Relaxed structures from a DFT study of an O vacancy in amorphous InGaZnO4 of low density (5.24 g/cm³)

They can include metastable forms and reference structures, such as a clean host or a free molecule. Learned potentials proposed many of the starting structures, and made any amorphous part.

A periodic cell (Ga24In24O95Zn24, charge +2), relaxed in r2SCAN:
167
Lattice="13.1051 0 0 0 13.1051 0 0 0 13.1051" pbc="T T T"
Zn 5.021 1.803 0.167
O 0.327 10.528 0.238
O 5.789 12.723 0.157
O 5.097 3.99 0.311
O 1.327 5.336 0.351
Zn 7.614 9.701 0.41
In 2.468 7.118 0.498
O 11.317 8.38 0.49
O 9.347 5.675 0.599
O 5.612 9.432 0.577
Ga 4.701 11.159 0.579
Zn 12.571 12.162 0.646
O 10.881 0.038 0.832
O 3.178 1.445 0.844
O 2.886 11.438 0.868
O 8.074 11.602 0.925
O 6.446 6.604 1.088
O 8.681 8.249 1.189
O 10.14 3.164 1.339
O 6.3 2.009 1.698
Zn 11.469 1.804 1.85
Ga 0.558 4.497 1.809
O 12.12 5.573 1.818
Ga 8.085 6.297 1.787
Ga 9.487 12.386 1.819
In 1.487 1.05 1.926
O 0.154 2.708 1.877
Zn 5.41 7.976 1.904
Ga 5.612 3.773 2.04
In 12.557 7.612 2.027
O 1.351 8.324 2.011
Zn 1.498 10.443 1.966
O 3.701 7.002 2.229
In 8.329 2.602 2.269
In 6.514 12.984 2.26
Zn 9.905 9.071 2.431
O 0.4 12.302 2.443
O 7.277 4.484 2.464
O 5.051 11.485 2.497
O 8.468 0.59 2.631
In 10.552 4.696 2.888
O 10.133 11.118 3.063
O 4.447 3.833 3.438
O 1.385 5.024 3.385
O 9.138 6.243 3.36
Zn 3.316 5.431 3.475
O 11.326 8.262 3.541
O 11.246 1.097 3.614
O 2.51 10.329 3.648
O 2.545 0.882 3.735
In 3.164 8.393 3.803
O 5.484 8.613 3.8
In 3.591 12.162 3.919
In 12.164 12.414 4.006
O 5.412 0.568 4.13
O 9.139 3.407 4.063
Zn 5.815 10.455 4.081
O 7.332 11.646 4.089
O 8.645 8.939 4.21
Zn 7.964 4.925 4.441
O 11.763 4.18 4.53
Ga 8.913 10.765 4.474
In 4.774 2.372 4.943
Ga 0.415 4.599 4.895
Zn 6.948 7.987 4.925
Zn 10.413 2.134 4.968
O 3.317 6.709 4.976
In 10.084 7.605 5.062
Ga 1.713 1.401 5.306
O 6.689 6.022 5.351
O 0.432 0.177 5.546
In 7.041 0.161 5.477
O 4.55 11.156 5.504
O 1.488 3.232 5.661
O 11.549 11.553 5.729
O 8.986 0.784 5.907
Zn 4.779 5.992 5.939
O 6.606 2.26 6.097
O 9.461 5.935 6.136
O 3.257 1.29 6.329
O 4.39 3.974 6.322
O 8.883 11.014 6.285
O 13.048 5.56 6.398
In 11.125 4.791 6.701
Zn 10.055 12.517 6.73
O 10.428 2.885 6.804
O 7.565 8.278 6.78
Ga 12.844 12.269 6.94
Ga 2.688 3.764 7.013
O 10.516 8.624 7.001
In 8.469 2.477 7.173
In 7.618 6.214 7.339
Ga 8.838 9.489 7.322
Ga 4.783 11.478 7.279
O 6.32 12.547 7.299
Zn 5.698 3.393 7.695
O 2.554 5.394 7.818
O 5.358 6.534 7.794
O 0.418 10.774 7.751
O 11.434 12.965 8.015
Ga 2.782 0.88 8.094
O 7.489 4.178 8.092
Zn 0.672 5.966 8.137
In 12.254 9.206 8.059
O 0.947 0.271 8.437
O 5.227 10.153 8.44
O 3.554 12.344 8.447
O 2.433 2.68 8.531
Zn 5.146 8.307 8.508
O 0.518 7.793 8.565
O 5.179 1.734 8.711
Ga 6.52 0.448 8.811
O 11.251 5.321 8.758
O 8.187 1.271 8.92
Ga 3.965 5.838 8.941
O 12.559 2.786 8.999
O 8.482 10.143 8.98
Ga 12.371 0.966 9.098
O 8.449 6.542 9.28
Zn 1.407 11.572 9.285
O 4.809 4.337 9.534
Ga 1.115 3.376 9.646
O 3.592 7.506 9.667
In 10.48 6.901 9.795
Zn 6.677 10.466 9.758
Zn 11.114 3.742 9.895
O 11.21 8.869 9.929
O 0.906 5.141 10.025
Zn 7.625 4.465 10.103
Ga 5.089 2.71 10.319
In 1.678 8.074 10.271
O 6.218 8.467 10.32
O 6.287 12.459 10.292
Zn 4.32 12.237 10.425
O 0.909 10.076 10.505
Ga 8.37 1.877 10.692
Ga 7.528 7.282 10.718
In 9.5 10.01 10.735
O 9.417 3.43 10.8
O 11.74 0.858 10.864
O 2.362 12.452 10.873
O 6.818 2.825 10.958
O 1.251 2.434 11.197
O 4.357 1.513 11.441
O 6.946 5.724 11.458
O 9.039 8.037 11.496
O 10.935 6.086 11.678
O 7.645 10.561 11.65
O 4.381 10.752 11.721
O 8.645 0.422 11.784
O 0.344 7.529 11.79
In 4.707 8.63 11.761
O 10.916 10.984 11.819
In 13.008 5.505 11.861
In 12.366 9.376 11.917
Zn 10.502 12.867 11.921
Ga 12.744 1.96 11.986
O 11.951 3.613 12.012
In 2.442 1.01 12.086
In 2.138 10.755 12.149
O 2.655 8.704 12.22
Ga 7.266 12.305 12.175
O 4.263 6.691 12.446
Zn 10.123 4.207 12.631
Ga 5.667 5.603 12.794
Ga 9.965 7.263 12.961
O 0.444 0.69 13.093

A periodic cell (Ga24In24O95Zn24, charge +2), relaxed in HSE06:
167
Lattice="13.1051 0 0 0 13.1051 0 0 0 13.1051" pbc="T T T"
Zn 4.978 1.902 0.19
O 0.325 10.543 0.203
O 5.804 12.694 0.169
O 5.085 4.032 0.363
O 1.295 5.379 0.356
Zn 7.622 9.694 0.395
In 2.461 7.14 0.523
O 11.323 8.366 0.455
O 9.333 5.679 0.565
O 5.621 9.433 0.589
Ga 4.712 11.153 0.584
Zn 12.589 12.176 0.651
O 10.878 0.025 0.828
O 3.161 1.41 0.842
O 2.897 11.366 0.874
O 8.1 11.585 0.888
O 6.448 6.593 1.141
O 8.691 8.243 1.184
O 10.138 3.17 1.352
O 6.287 2.036 1.707
Zn 11.466 1.802 1.85
Ga 0.548 4.509 1.81
Ga 8.112 6.309 1.779
Ga 9.476 12.381 1.808
In 1.478 1.064 1.923
O 0.159 2.717 1.885
O 12.109 5.57 1.855
Zn 5.405 7.981 1.916
O 1.292 8.323 1.943
In 12.523 7.606 2.011
Zn 1.499 10.391 1.955
Ga 5.628 3.803 2.079
In 8.331 2.606 2.267
O 3.673 7.06 2.268
In 6.478 13.026 2.259
Zn 9.889 9.081 2.443
O 0.405 12.314 2.445
O 7.3 4.48 2.471
O 5.042 11.517 2.512
O 8.44 0.593 2.578
In 10.556 4.679 2.91
O 10.098 11.11 3.048
O 9.161 6.237 3.347
O 1.38 5.01 3.391
O 4.465 3.861 3.472
Zn 3.297 5.457 3.491
O 11.321 8.261 3.531
O 11.243 1.097 3.615
O 2.522 0.846 3.731
O 2.509 10.301 3.659
O 5.5 8.641 3.821
In 3.24 8.42 3.882
In 3.562 12.144 3.912
In 12.196 12.45 4.01
O 5.421 0.595 4.143
O 9.138 3.401 4.054
Zn 5.816 10.494 4.087
O 7.337 11.671 4.104
O 8.65 8.941 4.222
Zn 7.978 4.939 4.428
O 11.761 4.165 4.539
Ga 8.907 10.772 4.474
Ga 0.408 4.584 4.897
Zn 6.962 7.984 4.939
Zn 10.401 2.14 4.971
In 4.801 2.388 4.958
O 3.348 6.724 5.003
In 10.1 7.62 5.059
Ga 1.72 1.399 5.3
O 6.707 6.022 5.365
In 7.039 0.178 5.482
O 4.523 11.167 5.501
O 0.443 0.179 5.563
O 1.492 3.225 5.655
O 11.547 11.579 5.697
O 8.975 0.792 5.917
Zn 4.798 5.972 5.963
O 6.618 2.267 6.109
O 9.482 5.96 6.13
O 3.25 1.307 6.334
O 4.397 3.961 6.336
O 8.894 11.006 6.281
O 13.037 5.544 6.395
In 11.118 4.797 6.705
Zn 10.05 12.519 6.721
O 10.406 2.905 6.804
O 7.59 8.266 6.787
Ga 12.827 12.257 6.932
Ga 2.696 3.732 7.012
O 10.537 8.642 6.967
In 8.467 2.473 7.191
In 7.636 6.214 7.34
Ga 8.856 9.484 7.313
Ga 4.781 11.48 7.272
O 6.31 12.555 7.288
Zn 5.711 3.396 7.714
O 0.384 10.766 7.745
O 2.567 5.364 7.809
O 5.365 6.539 7.803
In 12.26 9.176 8.047
O 11.434 12.967 8.005
Ga 2.755 0.864 8.085
O 7.504 4.186 8.092
Zn 0.707 5.979 8.11
O 5.223 10.156 8.431
O 3.548 12.343 8.431
O 0.94 0.253 8.453
O 2.416 2.66 8.524
O 0.567 7.811 8.518
Zn 5.116 8.308 8.541
O 5.197 1.734 8.726
Ga 6.516 0.438 8.812
O 11.214 5.319 8.752
O 8.177 1.27 8.924
Ga 3.97 5.827 8.926
O 12.552 2.765 9.008
O 8.492 10.125 8.97
Ga 12.365 0.95 9.101
O 8.439 6.535 9.29
Zn 1.388 11.562 9.284
O 4.807 4.333 9.525
Ga 1.106 3.36 9.639
O 3.578 7.479 9.668
Zn 6.689 10.459 9.748
In 10.468 6.886 9.805
Zn 11.114 3.743 9.893
O 11.202 8.839 9.893
O 0.887 5.121 10.004
Zn 7.637 4.471 10.117
Ga 5.102 2.716 10.319
In 1.678 8.083 10.25
O 6.199 8.465 10.342
O 6.274 12.445 10.28
Zn 4.318 12.171 10.396
O 0.927 10.075 10.499
Ga 8.365 1.873 10.695
Ga 7.516 7.284 10.716
In 9.504 9.989 10.714
O 9.421 3.415 10.805
O 11.75 0.844 10.867
O 2.385 12.44 10.89
O 6.826 2.835 10.959
O 1.259 2.418 11.184
O 4.34 1.595 11.479
O 6.927 5.739 11.469
O 9.036 8.029 11.485
O 7.66 10.553 11.63
O 10.94 6.072 11.669
O 0.307 7.535 11.705
O 4.377 10.726 11.727
O 8.641 0.41 11.768
In 13.015 5.514 11.834
In 4.699 8.629 11.787
O 10.923 10.967 11.763
In 12.373 9.379 11.904
Zn 10.501 12.85 11.916
Ga 12.753 1.959 11.969
O 11.973 3.614 12.013
In 2.45 1.005 12.076
In 2.144 10.738 12.15
O 2.64 8.682 12.201
Ga 7.285 12.284 12.198
O 4.274 6.719 12.51
Zn 10.14 4.201 12.633
Ga 5.676 5.626 12.825
Ga 9.969 7.258 12.942
O 0.449 0.709 13.094

A periodic cell (Ga24In24O95Zn24, charge +2), relaxed in r2SCAN:
167
Lattice="13.1051 0 0 0 13.1051 0 0 0 13.1051" pbc="T T T"
O 5.761 12.686 0.138
Zn 4.997 1.876 0.172
O 0.317 10.526 0.241
O 5.1 4.017 0.345
O 1.322 5.357 0.346
Zn 7.587 9.686 0.395
In 2.508 7.109 0.516
O 11.298 8.394 0.513
O 5.612 9.407 0.541
Ga 4.707 11.101 0.548
O 9.359 5.676 0.624
Zn 12.574 12.164 0.653
O 10.873 0.027 0.839
O 2.897 11.392 0.845
O 3.176 1.426 0.854
O 8.066 11.596 0.908
O 6.456 6.587 1.145
O 8.676 8.254 1.209
O 10.139 3.15 1.332
O 6.298 2.01 1.685
Zn 11.468 1.792 1.842
Ga 0.563 4.501 1.803
O 12.123 5.572 1.815
Ga 8.112 6.334 1.811
Ga 9.47 12.376 1.817
In 1.483 1.06 1.935
O 0.149 2.715 1.882
Zn 5.403 7.995 1.879
In 12.575 7.606 2.017
O 1.364 8.317 2.01
Zn 1.51 10.426 1.958
Ga 5.628 3.781 2.067
O 3.715 6.996 2.249
In 6.484 12.981 2.233
In 8.331 2.587 2.271
Zn 9.966 9.106 2.362
O 0.411 12.305 2.445
O 7.296 4.47 2.489
O 5.039 11.47 2.487
O 8.446 0.574 2.63
In 10.562 4.676 2.879
O 10.104 11.081 3.045
O 1.393 5.023 3.38
O 9.167 6.234 3.377
O 4.455 3.831 3.456
Zn 3.325 5.428 3.485
O 11.34 8.286 3.52
O 11.237 1.084 3.606
O 2.54 0.884 3.745
O 2.506 10.324 3.65
In 3.183 8.395 3.819
O 5.48 8.606 3.806
In 3.588 12.161 3.91
In 12.189 12.424 4.015
O 5.411 0.568 4.12
O 9.156 3.394 4.061
Zn 5.807 10.451 4.065
O 7.326 11.635 4.079
O 8.612 8.902 4.286
Zn 7.971 4.908 4.429
O 11.773 4.183 4.53
Ga 8.892 10.734 4.465
Ga 0.427 4.596 4.892
Zn 6.937 7.977 4.946
Zn 10.412 2.116 4.97
In 4.771 2.362 4.959
O 3.33 6.704 4.987
In 10.114 7.592 5.024
Ga 1.726 1.412 5.323
O 6.723 6.024 5.363
In 7.044 0.158 5.458
O 4.546 11.15 5.495
O 0.423 0.207 5.557
O 1.515 3.248 5.671
O 11.557 11.553 5.726
O 8.988 0.773 5.904
Zn 4.796 5.98 5.937
O 6.608 2.263 6.097
O 9.484 5.953 6.147
O 3.274 1.272 6.332
O 4.395 3.981 6.326
O 8.869 11.011 6.274
O 13.059 5.551 6.398
In 11.138 4.778 6.702
Zn 10.056 12.501 6.725
O 10.424 2.878 6.799
O 7.416 8.311 6.911
Ga 12.847 12.28 6.943
Ga 2.697 3.815 7.033
O 10.469 8.623 6.982
In 8.468 2.456 7.176
In 7.671 6.17 7.338
Ga 8.808 9.495 7.321
Ga 4.781 11.49 7.264
O 6.302 12.579 7.286
Zn 5.698 3.415 7.705
O 0.405 10.776 7.747
O 2.582 5.448 7.83
O 5.391 6.535 7.777
In 12.216 9.223 8.034
O 11.433 12.968 8.013
Ga 2.811 0.901 8.106
O 7.506 4.162 8.098
Zn 0.684 5.968 8.133
Zn 5.622 8.371 8.212
O 0.957 0.277 8.445
O 5.241 10.171 8.428
O 3.547 12.34 8.438
O 2.426 2.702 8.523
O 0.458 7.79 8.544
O 5.136 1.75 8.716
Ga 6.483 0.465 8.811
O 11.242 5.305 8.757
O 8.161 1.267 8.924
Ga 3.999 5.933 8.949
O 12.553 2.78 9.002
O 8.469 10.181 8.969
Ga 12.375 0.96 9.104
O 8.473 6.525 9.287
Zn 1.396 11.575 9.284
O 4.823 4.383 9.498
Ga 1.107 3.374 9.65
In 10.51 6.901 9.792
O 3.563 7.521 9.76
Zn 6.665 10.494 9.783
Zn 11.107 3.731 9.899
O 11.179 8.886 9.902
O 0.886 5.139 10.021
Zn 7.646 4.473 10.114
O 6.261 8.448 10.236
Ga 5.071 2.763 10.312
In 1.62 8.06 10.25
O 6.254 12.477 10.293
Zn 4.302 12.155 10.383
O 0.889 10.082 10.497
Ga 8.349 1.876 10.693
Ga 7.551 7.28 10.722
In 9.484 10.017 10.722
O 9.414 3.419 10.808
O 11.738 0.85 10.869
O 6.807 2.844 10.944
O 2.373 12.439 10.879
O 1.251 2.418 11.191
O 4.33 1.615 11.466
O 6.976 5.731 11.483
O 9.043 8.051 11.512
In 4.618 8.551 11.556
O 7.633 10.566 11.636
O 10.909 6.067 11.681
O 0.241 7.536 11.728
O 4.362 10.674 11.663
O 8.631 0.425 11.787
O 10.895 10.987 11.819
In 12.996 5.503 11.861
In 12.343 9.397 11.913
Zn 10.49 12.873 11.927
Ga 12.746 1.955 11.986
O 11.953 3.608 12.016
In 2.451 0.994 12.089
In 2.131 10.722 12.138
O 2.601 8.661 12.216
Ga 7.256 12.305 12.182
O 4.296 6.695 12.472
Zn 10.117 4.203 12.633
Ga 5.702 5.618 12.825
Ga 9.969 7.255 12.961
O 0.442 0.691 13.102

A periodic cell (Ga24In24O95Zn24, charge +2), relaxed in HSE06:
167
Lattice="13.1051 0 0 0 13.1051 0 0 0 13.1051" pbc="T T T"
Zn 4.923 2.034 0.197
O 0.318 10.541 0.211
O 5.79 12.627 0.153
O 5.069 4.093 0.418
O 1.29 5.399 0.35
Zn 7.599 9.67 0.379
In 2.506 7.131 0.543
O 11.307 8.38 0.486
O 9.348 5.68 0.598
O 5.642 9.416 0.582
Ga 4.727 11.073 0.555
Zn 12.596 12.178 0.662
O 10.874 0.014 0.837
O 2.917 11.307 0.846
O 8.134 11.555 0.841
O 3.156 1.398 0.851
O 6.464 6.578 1.218
O 8.696 8.242 1.206
O 10.133 3.153 1.345
O 6.268 2.052 1.686
Zn 11.463 1.787 1.841
Ga 0.553 4.512 1.803
Ga 8.15 6.365 1.807
Ga 9.458 12.37 1.804
In 1.474 1.078 1.932
O 0.152 2.723 1.89
O 12.11 5.563 1.851
Zn 5.395 8.003 1.894
O 1.306 8.309 1.943
Zn 1.515 10.368 1.943
In 12.543 7.591 2.008
Ga 5.64 3.825 2.12
In 6.412 13.05 2.231
In 8.326 2.59 2.264
O 3.687 7.053 2.29
Zn 9.967 9.123 2.361
O 0.419 12.321 2.45
O 7.319 4.462 2.504
O 5.016 11.514 2.511
O 8.396 0.573 2.552
In 10.563 4.654 2.902
O 10.067 11.075 3.032
O 1.384 5.012 3.385
O 9.192 6.226 3.371
O 4.468 3.862 3.503
Zn 3.301 5.455 3.504
O 11.336 8.283 3.512
O 11.226 1.081 3.606
O 2.516 0.85 3.741
O 2.495 10.291 3.663
O 5.491 8.639 3.84
In 3.252 8.419 3.902
In 3.543 12.138 3.91
In 12.224 12.465 4.021
O 5.422 0.605 4.135
O 9.153 3.383 4.051
Zn 5.802 10.496 4.067
O 7.328 11.66 4.094
O 8.612 8.901 4.297
Zn 7.98 4.916 4.415
O 11.771 4.162 4.54
Ga 8.879 10.737 4.46
Ga 0.419 4.579 4.894
Zn 10.401 2.122 4.974
In 4.795 2.379 4.985
O 3.358 6.717 5.017
In 10.121 7.602 5.015
Zn 6.95 7.973 4.957
Ga 1.735 1.415 5.318
O 6.745 6.023 5.38
In 7.043 0.175 5.462
O 4.512 11.166 5.493
O 0.434 0.216 5.577
O 1.524 3.246 5.664
O 11.56 11.581 5.696
O 8.978 0.78 5.913
Zn 4.816 5.96 5.958
O 6.623 2.272 6.112
O 9.508 5.976 6.148
O 3.268 1.286 6.337
O 4.403 3.97 6.346
O 8.882 11.001 6.266
O 13.049 5.532 6.395
In 11.134 4.782 6.709
Zn 10.052 12.501 6.712
O 10.403 2.898 6.801
O 7.437 8.298 6.923
O 10.489 8.64 6.939
Ga 12.832 12.273 6.939
Ga 2.704 3.793 7.036
In 8.469 2.449 7.197
In 7.697 6.161 7.339
Ga 8.83 9.49 7.308
Ga 4.775 11.496 7.258
O 6.287 12.593 7.273
Zn 5.713 3.42 7.727
O 0.373 10.77 7.739
O 2.595 5.426 7.825
O 5.399 6.541 7.783
In 12.221 9.196 8.011
O 11.43 12.969 8.004
Ga 2.778 0.884 8.097
O 7.525 4.168 8.103
Zn 0.715 5.98 8.106
Zn 5.676 8.381 8.194
O 5.243 10.175 8.412
O 3.537 12.338 8.425
O 0.948 0.26 8.463
O 2.407 2.683 8.514
O 0.511 7.812 8.481
O 5.153 1.756 8.733
Ga 6.474 0.456 8.812
O 11.212 5.303 8.755
O 8.147 1.267 8.932
Ga 4.007 5.93 8.936
O 12.543 2.758 9.012
O 8.481 10.164 8.953
Ga 12.365 0.943 9.11
O 8.468 6.514 9.297
Zn 1.386 11.563 9.28
O 4.827 4.387 9.494
Ga 1.096 3.355 9.644
In 10.504 6.885 9.805
O 3.537 7.486 9.78
Zn 6.678 10.496 9.774
Zn 11.104 3.731 9.899
O 11.167 8.856 9.851
O 0.87 5.117 10.001
Zn 7.658 4.479 10.135
In 1.602 8.068 10.223
O 6.252 8.436 10.231
Ga 5.083 2.773 10.311
O 6.237 12.463 10.277
Zn 4.306 12.083 10.361
O 0.902 10.082 10.491
Ga 8.339 1.87 10.701
Ga 7.546 7.283 10.72
In 9.492 9.994 10.695
O 9.415 3.402 10.817
O 11.746 0.836 10.874
O 2.403 12.421 10.899
O 6.813 2.855 10.953
O 1.257 2.394 11.175
O 4.301 1.715 11.506
O 6.961 5.751 11.503
O 9.048 8.041 11.501
In 4.578 8.52 11.508
O 0.177 7.538 11.625
O 7.647 10.548 11.603
O 10.913 6.046 11.675
O 4.359 10.618 11.659
O 8.629 0.411 11.773
In 13.005 5.509 11.835
O 10.906 10.968 11.758
In 12.351 9.404 11.905
Zn 10.49 12.852 11.925
Ga 12.755 1.951 11.97
O 11.976 3.607 12.019
In 2.459 0.984 12.079
In 2.142 10.697 12.137
O 2.563 8.627 12.189
Ga 7.297 12.267 12.22
O 4.318 6.743 12.541
Zn 10.133 4.195 12.638
Ga 5.72 5.66 12.867
Ga 9.981 7.246 12.943
O 0.448 0.709 13.104

A periodic cell (Ga24In24O95Zn24, charge +2), relaxed in r2SCAN:
167
Lattice="13.1051 0 0 0 13.1051 0 0 0 13.1051" pbc="T T T"
Zn 5.034 1.685 0.13
O 5.048 3.919 0.213
O 0.323 10.54 0.249
O 5.798 12.729 0.157
O 1.328 5.31 0.343
O 9.222 5.611 0.368
In 2.395 7.148 0.46
O 11.305 8.287 0.45
Zn 7.64 9.735 0.461
O 5.617 9.432 0.597
Ga 4.694 11.161 0.586
Zn 12.551 12.172 0.665
O 10.877 0.081 0.847
O 3.181 1.439 0.831
O 2.88 11.46 0.877
O 6.311 6.526 0.997
O 8.087 11.629 0.992
O 8.589 8.15 1.072
O 10.127 3.189 1.357
Ga 7.95 6.083 1.592
O 6.292 1.976 1.665
Ga 0.547 4.498 1.797
O 12.096 5.568 1.787
In 1.489 1.037 1.927
Zn 11.475 1.837 1.856
O 0.168 2.708 1.862
Zn 5.415 7.946 1.897
Ga 9.512 12.421 1.877
Ga 5.542 3.709 1.952
In 12.534 7.617 2.016
O 1.317 8.347 2.021
Zn 1.482 10.475 1.981
O 3.668 7.027 2.188
In 8.317 2.607 2.277
In 6.542 12.96 2.266
O 7.207 4.436 2.401
O 5.061 11.479 2.496
O 0.387 12.316 2.458
Zn 9.611 8.284 2.636
O 8.463 0.619 2.687
In 10.555 4.725 2.911
O 9.052 6.252 3.127
O 10.24 11.364 3.222
O 4.423 3.817 3.386
O 1.373 5.055 3.366
Zn 3.315 5.437 3.43
O 11.292 1.175 3.635
O 11.294 8.051 3.612
O 2.525 10.334 3.642
O 2.567 0.896 3.73
In 3.158 8.395 3.775
O 5.54 8.591 3.788
In 3.604 12.168 3.918
In 12.103 12.43 4.013
O 5.431 0.555 4.126
O 9.12 3.474 4.063
Zn 5.82 10.442 4.083
O 7.361 11.603 4.094
O 8.753 8.923 4.319
Zn 7.962 5.008 4.382
O 11.77 4.201 4.536
Ga 8.991 10.786 4.463
In 4.785 2.371 4.911
Ga 0.424 4.639 4.887
O 3.335 6.708 4.94
Zn 10.405 2.165 4.964
Zn 6.995 8.016 4.956
Ga 1.712 1.425 5.289
O 6.708 6.054 5.349
In 10.282 7.781 5.382
In 7.069 0.143 5.462
O 0.432 0.207 5.538
O 4.554 11.153 5.503
O 1.485 3.261 5.647
O 11.605 11.536 5.776
O 9.009 0.78 5.907
Zn 4.784 6.006 5.929
O 6.609 2.245 6.08
O 9.498 6.007 6.093
O 3.259 1.331 6.318
O 4.406 3.983 6.291
O 8.92 11.02 6.289
O 13.042 5.626 6.374
In 11.131 4.8 6.67
Zn 10.101 12.522 6.732
O 10.415 2.906 6.796
O 7.62 8.298 6.813
Ga 12.895 12.291 6.944
Ga 2.704 3.767 6.99
In 8.462 2.473 7.158
O 10.556 8.711 7.249
In 7.625 6.217 7.33
Ga 4.784 11.478 7.28
O 6.331 12.536 7.284
Ga 8.81 9.568 7.402
Zn 5.698 3.383 7.669
O 0.526 10.81 7.749
O 2.562 5.404 7.784
O 5.37 6.535 7.785
O 11.47 12.948 8.038
Ga 2.81 0.906 8.084
O 7.484 4.177 8.07
Zn 0.688 5.991 8.117
In 12.349 9.329 8.268
O 0.973 0.308 8.436
O 5.245 10.151 8.426
O 2.443 2.704 8.523
Zn 5.127 8.309 8.521
O 3.566 12.362 8.456
O 0.498 7.784 8.65
O 5.181 1.722 8.686
O 11.232 5.342 8.715
Ga 6.529 0.437 8.791
O 8.193 1.261 8.899
Ga 3.968 5.829 8.923
O 12.554 2.798 8.991
O 8.473 10.226 9.046
Ga 12.389 0.974 9.106
O 8.445 6.54 9.26
Zn 1.496 11.602 9.277
O 4.787 4.316 9.524
Ga 1.112 3.389 9.628
O 3.588 7.501 9.627
In 10.48 6.941 9.74
Zn 6.647 10.479 9.795
Zn 11.102 3.771 9.858
O 0.903 5.153 10.007
O 11.234 8.896 10.035
Zn 7.611 4.452 10.084
Ga 5.082 2.686 10.301
In 1.714 8.076 10.314
O 6.207 8.487 10.332
O 6.312 12.473 10.296
O 0.89 10.073 10.491
Zn 4.339 12.337 10.494
Ga 8.371 1.864 10.667
Ga 7.504 7.271 10.692
O 9.41 3.419 10.76
In 9.494 10.031 10.799
O 11.74 0.865 10.865
O 6.81 2.801 10.935
O 2.354 12.464 10.881
O 1.24 2.457 11.188
O 4.351 1.426 11.379
O 6.846 5.718 11.376
O 9.027 8.026 11.433
O 10.975 6.108 11.601
O 7.64 10.57 11.705
O 4.403 10.792 11.735
O 8.652 0.433 11.787
In 4.732 8.652 11.806
In 13.012 5.506 11.851
O 0.449 7.519 11.901
O 10.92 10.998 11.876
Zn 10.511 12.88 11.941
Ga 12.737 1.967 11.987
O 11.943 3.615 12.01
In 12.368 9.353 11.966
In 2.416 1.036 12.083
O 2.688 8.771 12.229
In 2.123 10.787 12.153
Ga 7.272 12.324 12.174
O 4.158 6.682 12.361
Zn 10.12 4.138 12.602
Ga 5.533 5.558 12.684
Ga 9.939 7.218 12.882
O 0.442 0.691 13.085
